Relaxed crystal structures

Ta5N3 (P63/mmc), relaxed in r2SCAN:
{"group": "P6_3/mmc", "cell": {"a": 2.97, "c": 26.732}, "sites": [["Ta", "2b", 0, 0, 0.25], ["Ta", "4e", 0, 0, 0.1425], ["Ta", "4f", "1/3", "2/3", 0.0499], ["N", "2a", 0, 0, 0], ["N", "4f", "1/3", "2/3", 0.6965]]}

Ta5N3 (P31m), relaxed in r2SCAN:
{"group": "P31m", "cell": {"a": 5.265, "c": 12.676}, "sites": [["Ta", "3c", 0.3497, 0, 0.111], ["Ta", "3c", 0.6679, 0, 0.3008], ["Ta", "3c", 0.3336, 0, 0.4988], ["Ta", "3c", 0.6672, 0, 0.6927], ["Ta", "3c", 0.3108, 0, 0.8859], ["N", "3c", 0.6678, 0, -0.0028], ["N", "1a", 0, 0, 0.2055], ["N", "2b", "1/3", "2/3", 0.3998], ["N", "1a", 0, 0, 0.5957], ["N", "2b", "1/3", "2/3", 0.7901]]}

Ta5N3 (P-3c1), relaxed in r2SCAN:
{"group": "P-3c1", "cell": {"a": 5.264, "c": 25.3}, "sites": [["Ta", "12g", 0.333, 0.0023, 0.0481], ["Ta", "12g", 0.6619, -0.0036, 0.1482], ["Ta", "6f", 0.3287, 0, 0.25], ["N", "2b", 0, 0, 0], ["N", "4c", 0, 0, 0.1956], ["N", "4d", "1/3", "2/3", 0.0957], ["N", "4d", "1/3", "2/3", 0.203], ["N", "4d", "1/3", "2/3", 0.4006]]}

Ta5N3 (P31m), relaxed in r2SCAN:
{"group": "P31m", "cell": {"a": 5.224, "c": 12.899}, "sites": [["Ta", "3c", 0.3304, 0, 0.111], ["Ta", "3c", 0.6651, 0, 0.3021], ["Ta", "3c", 0.3336, 0, 0.498], ["Ta", "3c", 0.6676, 0, 0.6884], ["Ta", "3c", 0.3403, 0, 0.8878], ["N", "1a", 0, 0, -0.0071], ["N", "2b", "1/3", "2/3", 0.0044], ["N", "1a", 0, 0, 0.2096], ["N", "2b", "1/3", "2/3", 0.4004], ["N", "1a", 0, 0, 0.5929], ["N", "2b", "1/3", "2/3", 0.7878]]}

Ta5N3 (P321), relaxed in r2SCAN:
{"group": "P321", "cell": {"a": 5.228, "c": 38.567}, "sites": [["Ta", "6g", 0.3333, 0.0006, 0.0371], ["Ta", "6g", 0.3333, -0.0039, 0.1114], ["Ta", "6g", 0.6676, 0.0008, 0.1755], ["Ta", "6g", 0.3332, 0.0005, 0.241], ["Ta", "6g", 0.6667, 0.0001, 0.3047], ["Ta", "6g", 0.3331, -0.0009, 0.37], ["Ta", "6g", 0.6662, 0.0011, 0.4335], ["Ta", "3f", 0.3297, 0, 0.5], ["N", "1a", 0, 0, 0], ["N", "2d", "1/3", "2/3", 0.0001], ["N", "2c", 0, 0, 0.0742], ["N", "2d", "1/3", "2/3", 0.073], ["N", "2d", "1/3", "2/3", -0.0742], ["N", "2d", "1/3", "2/3", 0.1442], ["N", "2d", "1/3", "2/3", 0.2728], ["N", "2d", "1/3", "2/3", 0.4019], ["N", "2d", "1/3", "2/3", -0.2082], ["N", "2d", "1/3", "2/3", -0.3375], ["N", "2d", "1/3", "2/3", -0.4675], ["N", "2c", 0, 0, 0.2082], ["N", "2c", 0, 0, 0.3373], ["N", "2c", 0, 0, 0.4654]]}

Ta5N3 (Cm), relaxed in r2SCAN:
{"group": "Cm", "cell": {"a": 5.264, "b": 9.124, "c": 43.291, "beta": 90.32}, "sites": [["Ta", "2a", 0.333, 0, 0], ["Ta", "2a", 0.3416, 0, 0.067], ["Ta", "2a", 0.3229, 0, 0.9339], ["Ta", "4b", 0.3349, 0.3332, 0.0334], ["Ta", "4b", 0.3333, 0.334, 0.9663], ["Ta", "4b", 0.3397, 0.3337, 0.0999], ["Ta", "4b", 0.3337, 0.3245, 0.8994], ["Ta", "2a", 0.6421, 0, 0.1575], ["Ta", "4b", 0.6539, 0.3357, 0.1549], ["Ta", "2a", 0.3209, 0, 0.2142], ["Ta", "4b", 0.3225, 0.3334, 0.2133], ["Ta", "2a", 0.6504, 0, 0.2698], ["Ta", "4b", 0.65, 0.3332, 0.2702], ["Ta", "2a", 0.3204, 0, 0.3279], ["Ta", "4b", 0.3198, 0.3335, 0.3282], ["Ta", "2a", 0.6588, 0, 0.3847], ["Ta", "4b", 0.6585, 0.3332, 0.3844], ["Ta", "2a", 0.3277, 0, 0.4426], ["Ta", "4b", 0.3277, 0.3333, 0.4425], ["Ta", "2a", 0.6625, 0, 0.4988], ["Ta", "4b", 0.6625, 0.3333, 0.4989], ["Ta", "2a", 0.3314, 0, 0.5568], ["Ta", "4b", 0.3317, 0.3333, 0.5569], ["Ta", "2a", 0.6685, 0, 0.6132], ["Ta", "4b", 0.669, 0.3333, 0.6132], ["Ta", "2a", 0.3385, 0, 0.6713], ["Ta", "4b", 0.3379, 0.3334, 0.6712], ["Ta", "2a", 0.6727, 0, 0.7276], ["Ta", "4b", 0.6722, 0.333, 0.7276], ["Ta", "2a", 0.3421, 0, 0.7849], ["Ta", "4b", 0.3402, 0.3333, 0.7861], ["Ta", "2a", 0.6887, 0, 0.8438], ["Ta", "4b", 0.6986, 0.3369, 0.8413], ["N", "2a", 0.9424, 0, 0.0001], ["N", "4b", 0.5292, 0.1953, -0.0001], ["N", "2a", 0.9532, 0, 0.0662], ["N", "4b", 0.5284, 0.195, 0.0666], ["N", "2a", 0.9389, 0, 0.9326], ["N", "4b", 0.5267, 0.1899, 0.9339], ["N", "2a", -0.0366, 0, 0.1304], ["N", "4b", -0.0165, 0.3304, 0.1848], ["N", "2a", -0.0151, 0, 0.242], ["N", "4b", -0.0139, 0.3336, 0.2991], ["N", "2a", -0.0104, 0, 0.3563], ["N", "4b", -0.0074, 0.3332, 0.4135], ["N", "2a", -0.005, 0, 0.4707], ["N", "4b", -0.0027, 0.3333, 0.5279], ["N", "2a", 0.0002, 0, 0.585], ["N", "4b", 0.003, 0.3334, 0.6422], ["N", "2a", 0.0054, 0, 0.6994], ["N", "4b", 0.0077, 0.3321, 0.7566], ["N", "2a", 0.0131, 0, 0.8135], ["N", "4b", 0.0204, 0.3259, 0.8692]]}

Ta5N3 (Cm), relaxed in r2SCAN:
{"group": "Cm", "cell": {"a": 5.285, "b": 9.125, "c": 29.894, "beta": 93.44}, "sites": [["Ta", "4b", 0, 0.3331, 0], ["Ta", "2a", 0.341, 0, 0.0878], ["Ta", "4b", 0.3653, 0.3357, 0.0874], ["Ta", "2a", 0.059, 0, 0.1745], ["Ta", "4b", 0.0581, 0.3345, 0.1731], ["Ta", "2a", 0.4149, 0, 0.2547], ["Ta", "4b", 0.413, 0.3336, 0.2551], ["Ta", "2a", 0.1089, 0, 0.3386], ["Ta", "4b", 0.109, 0.3335, 0.3387], ["Ta", "2a", 0.4712, 0, 0.4204], ["Ta", "4b", 0.4715, 0.3332, 0.4203], ["Ta", "2a", 0.167, 0, 0.5045], ["Ta", "4b", 0.1667, 0.3334, 0.5043], ["Ta", "2a", 0.5258, 0, 0.5859], ["Ta", "4b", 0.5256, 0.3335, 0.5861], ["Ta", "2a", 0.2216, 0, 0.67], ["Ta", "4b", 0.2211, 0.3333, 0.67], ["Ta", "2a", 0.5826, 0, 0.7517], ["Ta", "4b", 0.5821, 0.3336, 0.7517], ["Ta", "2a", 0.2779, 0, 0.8356], ["Ta", "4b", 0.2772, 0.3332, 0.8354], ["Ta", "2a", 0.6408, 0, 0.9178], ["Ta", "4b", 0.6363, 0.3344, 0.9179], ["N", "2a", 0.6646, 0, 0.0458], ["N", "4b", 0.6839, 0.3269, 0.0426], ["N", "4b", 0.708, 0.3324, 0.1313], ["N", "2a", 0.7352, 0, 0.2143], ["N", "4b", 0.7618, 0.3336, 0.2967], ["N", "2a", 0.7902, 0, 0.3795], ["N", "4b", 0.8186, 0.3334, 0.4624], ["N", "2a", 0.8461, 0, 0.5451], ["N", "4b", 0.8737, 0.3335, 0.6279], ["N", "2a", 0.9018, 0, 0.7107], ["N", "4b", 0.9297, 0.3335, 0.7935], ["N", "2a", 0.9571, 0, 0.874], ["N", "2a", 0.3142, 0, 0.961], ["N", "4b", 0.3223, 0.3361, 0.9613]]}

Ta5N3 (C2/c), relaxed in r2SCAN:
{"group": "C2/c", "cell": {"a": 13.57, "b": 5.311, "c": 5.884, "beta": 107.42}, "sites": [["Ta", "8f", 0.2972, 0.5837, 0.8566], ["Ta", "8f", 0.3996, 0.9149, 0.5503], ["Ta", "4e", 0, 0.0757, 0.25], ["N", "4c", 0.25, 0.25, 0], ["N", "8f", 0.4468, 0.2481, 0.4117]]}

Ta5N3 (Cmc21), relaxed in r2SCAN:
{"group": "Cmc2_1", "cell": {"a": 2.957, "b": 138.522, "c": 4.999}, "sites": [["Ta", "4a", 0, 0.0163, 0.0104], ["Ta", "4a", 0, 0.0502, 0.5005], ["Ta", "4a", 0, 0.5056, 0.512], ["Ta", "4a", 0, 0.5275, 0.5137], ["Ta", "4a", 0, 0.5381, 0.0135], ["Ta", "4a", 0, 0.5593, 0.0029], ["Ta", "4a", 0, 0.571, 0.5288], ["Ta", "4a", 0, 0.0779, 0.0295], ["Ta", "4a", 0, 0.0907, 0.5001], ["Ta", "4a", 0, 0.597, 0.0001], ["Ta", "4a", 0, 0.6101, 0.5276], ["Ta", "4a", 0, 0.1166, 0.0273], ["Ta", "4a", 0, 0.1296, 0.5], ["Ta", "4a", 0, 0.6362, 0], ["Ta", "4a", 0, 0.6491, 0.5293], ["Ta", "4a", 0, 0.1557, 0.029], ["Ta", "4a", 0, 0.1686, 0.5003], ["Ta", "4a", 0, 0.6752, 0.0005], ["Ta", "4a", 0, 0.6881, 0.5292], ["Ta", "4a", 0, 0.1948, 0.0292], ["Ta", "4a", 0, 0.2076, 0.5004], ["Ta", "4a", 0, 0.7143, 0.0005], ["Ta", "4a", 0, 0.7272, 0.529], ["Ta", "4a", 0, 0.2338, 0.029], ["Ta", "4a", 0, 0.2467, 0.5005], ["N", "4a", 0, 0.0165, 0.4106], ["N", "4a", 0, 0.0034, 0.8175], ["N", "4a", 0, 0.0292, 0.8204], ["N", "4a", 0, 0.0488, 0.9035], ["N", "4a", 0, 0.0367, 0.3244], ["N", "4a", 0, 0.0636, 0.2865], ["N", "4a", 0, 0.5839, 0.7594], ["N", "4a", 0, 0.1036, 0.2633], ["N", "4a", 0, 0.6231, 0.7645], ["N", "4a", 0, 0.1426, 0.2643], ["N", "4a", 0, 0.6622, 0.765], ["N", "4a", 0, 0.1817, 0.2648], ["N", "4a", 0, 0.7012, 0.7648], ["N", "4a", 0, 0.2207, 0.2647], ["N", "4a", 0, 0.7402, 0.7647]]}

Ta5N3 (P21), relaxed in r2SCAN:
{"group": "P2_1", "cell": {"a": 6.085, "b": 4.993, "c": 27.058, "beta": 92.86}, "sites": [["Ta", "2a", 0.0207, -0.0005, 0.0892], ["Ta", "2a", 0.5192, 0, 0.0889], ["Ta", "2a", 0.2558, 0.5146, 0.0256], ["Ta", "2a", 0.7559, 0.5144, 0.0257], ["Ta", "2a", 0.2776, 0.5019, 0.1328], ["Ta", "2a", 0.7778, 0.4982, 0.1337], ["Ta", "2a", 0.2966, 0.0359, 0.1942], ["Ta", "2a", 0.795, 0.0149, 0.1948], ["Ta", "2a", 0.0507, 0.5244, 0.2275], ["Ta", "2a", 0.556, 0.511, 0.2271], ["Ta", "2a", 0.0731, 0.027, 0.2907], ["Ta", "2a", 0.5739, 0.0071, 0.2906], ["Ta", "2a", 0.334, 0.51, 0.3225], ["Ta", "2a", 0.8346, 0.5211, 0.3234], ["Ta", "2a", 0.3505, 0.0202, 0.3869], ["Ta", "2a", 0.8504, 0.0109, 0.387], ["Ta", "2a", 0.1071, 0.5104, 0.4197], ["Ta", "2a", 0.6067, 0.5199, 0.4198], ["Ta", "2a", 0.122, 0.0214, 0.4835], ["Ta", "2a", 0.6219, 0.009, 0.4836], ["N", "2a", 0.0176, 0.4013, 0.0804], ["N", "2a", 0.5181, 0.4016, 0.0805], ["N", "2a", 0.0041, 0.8263, 0.0205], ["N", "2a", 0.5045, 0.8259, 0.0204], ["N", "2a", 0.0366, 0.7786, 0.1571], ["N", "2a", 0.5334, 0.7788, 0.157], ["N", "2a", 0.3124, 0.7688, 0.2579], ["N", "2a", 0.8121, 0.2652, 0.2587], ["N", "2a", 0.0957, 0.766, 0.355], ["N", "2a", 0.5952, 0.2649, 0.355], ["N", "2a", 0.3605, 0.7647, 0.4517], ["N", "2a", 0.8606, 0.2664, 0.4518]]}

Ta5N3 (Pca21), relaxed in r2SCAN:
{"group": "Pca2_1", "cell": {"a": 6.096, "b": 25.72, "c": 5.174}, "sites": [["Ta", "4a", 0.124, 0.1126, 0], ["Ta", "4a", 0.1244, 0.209, 0.3262], ["Ta", "4a", 0.1231, 0.7885, 0.3276], ["Ta", "4a", 0.1244, 0.3076, 0.9956], ["Ta", "4a", 0.125, 0.0007, 0.9968], ["Ta", "4a", 0.1251, 0.4022, 0.3265], ["Ta", "4a", 0.1252, 0.5013, 0.9944], ["Ta", "4a", 0.1252, 0.5955, 0.327], ["Ta", "4a", 0.1245, 0.6945, 0.9952], ["Ta", "4a", 0.1304, 0.8893, 0.9926], ["N", "4a", 0.1259, 0.9464, 0.6639], ["N", "4a", 0.1244, 0.0564, 0.6609], ["N", "4a", 0.1294, 0.2583, 0.6608], ["N", "4a", 0.1292, 0.4517, 0.6604], ["N", "4a", 0.1291, 0.6451, 0.6606], ["N", "4a", 0.1297, 0.8388, 0.6631]]}
